Relaxed surfaces of Ca4MgSn3 (I4/mcm)

Miller indices refer to the conventional cell with roughly a = 12.3 Å, c = 6.2 Å. A slab's termination, or an adsorbate's site, needn't be the most stable one. Unless it was free, the lattice is the bulk crystal's, which may come from another functional.

A (211) slab (24 Ca, 6 Mg and 18 Sn atoms), relaxed in r2SCAN:
48
Lattice="9.2045 0 0 -2.9756 12.2027 0 0 0 26.8047" pbc="T T F"
Ca 6.16 4.437 7.732
Ca 0.346 10.208 7.726
Sn -0.883 6.949 7.825
Ca 5.243 8.163 8.076
Mg 5.603 0.786 8.6
Sn 2.736 1.35 8.655
Ca 1.094 4.288 8.708
Sn 3.17 10.315 9.214
Ca 6.1 11.934 9.263
Sn 3.935 5.738 9.622
Sn 7.56 2.645 9.89
Sn -1.535 9.011 9.981
Ca 1.43 7.674 10.309
Mg 4.559 2.943 10.453
Ca 7.101 5.891 10.782
Ca 0.444 11.435 11.101
Ca 4.709 8.742 11.633
Ca 1.123 2.21 11.79
Ca 6.704 0.247 12.045
Sn -2.519 11.228 12.375
Mg 3.63 5.041 12.461
Sn 0.584 5.529 12.767
Ca -0.866 8.567 13.249
Sn 4.121 2.223 13.283
Sn 2.108 9.979 13.521
Ca 7.095 3.636 13.556
Sn 5.645 6.673 14.038
Mg 2.599 7.162 14.344
Sn 8.748 0.975 14.43
Ca -0.475 11.955 14.759
Ca 5.106 9.993 15.015
Ca 1.52 3.461 15.172
Ca 5.785 0.768 15.704
Ca -0.872 6.312 16.022
Mg 1.67 9.26 16.351
Ca 4.799 4.529 16.496
Sn 7.764 3.192 16.824
Sn -1.331 9.558 16.915
Sn 2.294 6.465 17.182
Ca 0.129 0.269 17.542
Sn 3.059 1.887 17.59
Ca 5.135 7.915 18.096
Sn 3.493 10.853 18.149
Mg 0.626 11.417 18.205
Ca 0.986 4.04 18.729
Sn 7.112 5.254 18.98
Ca 5.883 1.995 19.079
Ca 0.069 7.766 19.073

A (211) slab (24 Ca, 6 Mg and 18 Sn atoms), relaxed in r2SCAN with the first 18 atoms held:
48
Lattice="9.2045 0 0 -2.9756 12.2027 0 0 0 27.6378" pbc="T T F"
Ca 2.47 7.63 11.577
Ca 6.734 4.76 11.994
Ca 0.112 10.33 12.257
Ca 5.743 8.428 12.387
Mg 5.594 1.095 12.802
Sn -0.496 7.196 12.802
Sn 2.615 1.491 13.204
Sn 3.114 10.423 13.63
Ca 6.117 11.794 13.744
Ca 1.104 4.601 13.893
Sn 4.106 5.971 14.008
Sn 7.581 2.702 14.434
Mg 4.602 3.097 14.836
Sn -1.488 9.199 14.836
Ca 1.478 7.967 15.25
Ca 7.109 6.065 15.38
Ca 0.486 11.635 15.644
Ca 4.751 8.765 16.061
Ca 4.452 3.549 7.743
Ca 2.259 6.494 8.225
Sn 1.534 3.208 8.395
Ca 7.795 4.224 8.483
Mg 4.662 9.055 9
Sn 1.74 9.623 9.147
Sn 5.303 6.253 9.281
Ca 3.107 0.381 9.468
Ca -1.075 8.017 9.669
Sn 5.987 1.985 10.001
Sn -2.631 10.875 10.402
Sn 0.563 5.159 10.618
Mg 3.616 11.3 10.724
Ca -0.051 1.922 10.992
Ca 3.443 3.882 11.171
Ca 6.754 0.31 16.467
Ca 1.043 2.27 16.646
Mg 3.604 5.095 16.914
Sn -2.546 11.236 17.02
Sn 0.648 5.519 17.236
Sn 4.209 2.207 17.637
Ca -0.909 8.378 17.969
Ca 7.09 3.811 18.17
Sn 1.918 10.142 18.357
Sn 5.481 6.772 18.49
Mg 2.559 7.34 18.638
Sn 8.662 0.984 19.242
Ca -0.574 12.171 19.155
Ca 4.962 9.9 19.413
Ca 5.745 0.643 19.895

A (321) slab (32 Ca, 8 Mg and 24 Sn atoms), relaxed in r2SCAN:
64
Lattice="9.2045 0 0 4.2451 16.7105 0 0 0 25.4493" pbc="T T F"
Ca 0.959 2.651 7.191
Sn 7.506 8.023 7.459
Ca 7.375 13.724 7.736
Ca 9.454 10.633 7.786
Mg 9.79 16.417 7.806
Sn 2.664 0.165 7.855
Sn 3.101 4.784 8.237
Ca 10.355 7.107 8.27
Ca 3.633 11.711 8.492
Sn 6.507 10.539 8.623
Sn 7.414 1.882 8.724
Sn 10.412 13.744 8.686
Ca 4.036 15.636 8.708
Ca 6.888 5.079 8.764
Ca 4.633 7.82 8.99
Mg 4.424 2.213 9.13
Sn 11.243 9.641 10.351
Sn 5.668 13.083 10.386
Ca 1.16 1.795 10.672
Sn 9.98 5.111 10.72
Ca 8.194 8.308 10.704
Ca 7.652 15.644 10.726
Mg 3.803 4.583 10.987
Ca 8.637 11.98 11.03
Ca 10.953 16.669 11.315
Ca 5.04 10.147 11.664
Ca 11.876 13.042 11.699
Ca 7.145 3.444 11.85
Sn 5.661 6.647 11.851
Sn 4.684 15.528 11.937
Mg 2.629 7.126 12.004
Sn 4.128 2.049 12.182
Sn 9.321 14.662 13.267
Mg 10.82 9.584 13.445
Sn 8.765 1.183 13.512
Sn 7.789 10.063 13.599
Ca 6.305 13.266 13.6
Ca 1.573 3.669 13.75
Ca 8.41 6.563 13.785
Ca 2.497 0.041 14.135
Ca 4.813 4.73 14.42
Mg 9.647 12.128 14.462
Ca 5.797 1.067 14.723
Ca 5.255 8.402 14.745
Sn 3.47 11.6 14.729
Ca 12.29 14.915 14.777
Sn 7.782 3.628 15.063
Sn 2.207 7.069 15.098
Mg 9.025 14.498 16.319
Ca 8.817 8.891 16.459
Ca 9.413 1.075 16.741
Ca 6.562 11.631 16.685
Sn 6.035 14.828 16.725
Sn 3.038 2.966 16.763
Sn 6.942 6.171 16.826
Ca 9.817 4.999 16.957
Ca 3.095 9.604 17.179
Sn 10.349 11.927 17.212
Mg 3.66 0.294 17.643
Sn 10.785 16.545 17.594
Ca 6.074 2.987 17.713
Ca 3.996 6.078 17.663
Sn 5.944 8.687 17.99
Ca 12.491 14.059 18.259

A (101) slab (16 Ca, 4 Mg and 12 Sn atoms), relaxed in r2SCAN with the first 13 atoms held:
32
Lattice="9.2045 0 0 0.9919 9.1509 0 0 0 25.4982" pbc="T T F"
Mg 4.602 4.13 10.758
Sn 9.7 8.706 10.758
Ca 6.734 7.418 10.934
Sn 4.106 1.188 11.294
Ca 1.104 5.657 11.663
Ca 7.109 1.714 12.565
Sn 4.106 6.183 12.933
Ca 2.47 9.103 13.294
Mg 3.61 3.24 13.47
Sn 8.709 7.816 13.47
Ca 7.109 5.006 13.645
Sn 0.632 3.064 14.006
Ca 5.743 8.748 14.374
Ca 3.294 1.781 7.857
Sn 6.002 8.27 7.88
Sn 0.515 0.22 7.964
Ca 9.092 6.599 8.226
Mg 5.528 5.464 8.265
Sn 2.669 4.792 8.67
Ca 6.885 1.465 8.924
Ca 3.44 7.729 9.891
Sn 7.553 4.326 10.227
Ca 1.066 2.381 10.468
Ca 1.425 6.081 15.188
Sn 5.571 2.52 15.765
Ca 8.389 0.401 15.982
Mg 2.539 1.998 16.055
Ca 4.813 5.653 16.279
Sn 7.691 6.904 16.447
Sn 3.16 8.403 16.547
Ca 8.188 3.906 16.843
Ca 4.929 0.038 17.757

A (411) slab (32 Ca, 8 Mg and 24 Sn atoms), relaxed in r2SCAN:
64
Lattice="12.5602 0 0 1.6572 13.5999 0 0 0 24.5785" pbc="T T F"
Sn 9.067 7.731 7.619
Ca 3.692 9.562 7.598
Sn 13.267 10.897 7.836
Ca 1.388 4.316 7.971
Ca 6.099 6.387 8.032
Mg 9.026 1.081 8.077
Sn 6.954 9.634 8.1
Ca 6.823 12.933 8.156
Sn 11.479 2.275 8.387
Ca 10.098 10.706 8.359
Ca 2.873 13.39 8.353
Sn 3.581 2.133 8.492
Ca 9.61 4.795 8.462
Ca 12.272 7.854 8.885
Sn 2.932 6.875 9.015
Mg 6.309 2.587 9.299
Sn 4.938 11.207 10.066
Sn 7.48 0.098 10.226
Ca 12.409 12.866 10.257
Mg 4.12 4.377 10.369
Ca 1.998 9.793 10.722
Ca 9.157 7.57 10.826
Ca 0.895 2.393 10.925
Sn 7.015 5.003 10.883
Sn 11.624 5.282 10.965
Ca 5.222 8.111 10.951
Ca 9.529 2.637 11.244
Ca 4.028 0.568 11.301
Ca 7.893 10.947 11.381
Sn 11.182 10.008 11.451
Mg 1.896 5.961 11.648
Sn 2.763 12.835 11.557
Mg 12.322 7.639 12.93
Sn 11.454 0.765 13.021
Sn 3.036 3.592 13.128
Ca 6.325 2.653 13.197
Ca 4.688 10.963 13.334
Ca 10.19 13.032 13.277
Ca 8.996 5.489 13.627
Sn 2.594 8.318 13.614
Sn 7.202 8.597 13.695
Ca 13.323 11.206 13.654
Ca 5.061 6.03 13.752
Ca 12.219 3.807 13.856
Mg 10.097 9.223 14.209
Ca 1.808 0.734 14.321
Sn 6.738 13.502 14.353
Sn 9.28 2.393 14.512
Mg 7.908 11.013 15.279
Sn 11.285 6.725 15.563
Ca 1.945 5.746 15.693
Ca 4.608 8.805 16.117
Sn 10.637 11.467 16.087
Ca 11.344 0.21 16.225
Ca 4.12 2.894 16.219
Sn 2.738 11.325 16.192
Ca 7.394 0.667 16.422
Sn 7.263 3.966 16.478
Ca 8.119 7.212 16.547
Mg 5.192 12.519 16.502
Ca 12.829 9.284 16.608
Sn 0.951 2.703 16.742
Ca 10.525 4.038 16.98
Sn 5.151 5.869 16.96
